Relaxed surfaces of PdSe2 (Pa-3)

Miller indices refer to the conventional cell with roughly a = 6.1 Å. A slab's termination, or an adsorbate's site, needn't be the most stable one. Unless it was free, the lattice is the bulk crystal's, which may come from another functional.

A (100) slab with H added as an adsorbate (HPd8Se16), relaxed in RPBE with the first 16 atoms held:
25
Lattice="6.3371 0 0 0 6.3371 0 0 0 25.1891" pbc="T T F"
Se 2.411 0.82 5.7
Se 0.758 3.989 5.7
Pd 0.048 0.036 6.435
Pd 3.12 3.204 6.435
Se 5.623 2.484 6.929
Se 3.882 5.652 6.929
Se 2.468 2.396 9.061
Se 0.7 5.565 9.061
Pd 0.008 3.115 9.716
Pd 3.161 6.284 9.716
Se 5.626 0.653 10.395
Se 3.88 3.822 10.395
Se 2.457 0.653 12.294
Se 0.711 3.822 12.294
Pd 3.176 3.115 12.973
Pd 6.329 6.284 12.973
Se 5.656 2.398 13.649
Se 3.858 5.563 13.664
H 0.483 5.888 14.619
Se 2.558 2.417 15.798
Se 0.886 5.521 16.244
Pd 3.356 6.304 16.333
Pd 0.056 3.092 16.373
Se 4.022 3.893 17.053
Se 5.622 0.807 17.184

A (100) slab with H added as an adsorbate (HPd8Se16), relaxed in RPBE with the first 16 atoms held:
25
Lattice="6.3371 0 0 0 6.3371 0 0 0 25.1891" pbc="T T F"
Se 2.411 0.82 5.7
Se 0.758 3.989 5.7
Pd 0.048 0.036 6.435
Pd 3.12 3.204 6.435
Se 5.623 2.484 6.929
Se 3.882 5.652 6.929
Se 2.468 2.396 9.061
Se 0.7 5.565 9.061
Pd 0.008 3.115 9.716
Pd 3.161 6.284 9.716
Se 5.626 0.653 10.395
Se 3.88 3.822 10.395
Se 2.457 0.653 12.294
Se 0.711 3.822 12.294
Pd 3.176 3.115 12.973
Pd 6.329 6.284 12.973
Se 5.605 2.417 13.634
Se 3.872 5.586 13.632
Se 0.665 5.737 15.523
Se 2.246 2.683 15.736
Pd 2.998 0.252 16.207
Pd 6.098 3.436 16.22
Se 3.754 4.278 16.912
Se 5.106 1.266 17.343
H 4.245 2 18.333

A (100) slab with H added as an adsorbate (HPd8Se16), relaxed in RPBE with the first 16 atoms held:
25
Lattice="6.3371 0 0 0 6.3371 0 0 0 25.1891" pbc="T T F"
Se 2.411 0.82 5.7
Se 0.758 3.989 5.7
Pd 0.048 0.036 6.435
Pd 3.12 3.204 6.435
Se 5.623 2.484 6.929
Se 3.882 5.652 6.929
Se 2.468 2.396 9.061
Se 0.7 5.565 9.061
Pd 0.008 3.115 9.716
Pd 3.161 6.284 9.716
Se 5.626 0.653 10.395
Se 3.88 3.822 10.395
Se 2.457 0.653 12.294
Se 0.711 3.822 12.294
Pd 3.176 3.115 12.973
Pd 6.329 6.284 12.973
Se 5.637 2.384 13.597
Se 3.882 5.57 13.628
Se 2.48 2.465 15.606
Se 0.703 5.612 15.612
Pd 6.315 3.141 16.137
Pd 3.245 6.264 16.122
Se 5.666 0.767 16.911
Se 3.953 3.866 16.91
H 2.883 0.217 17.603
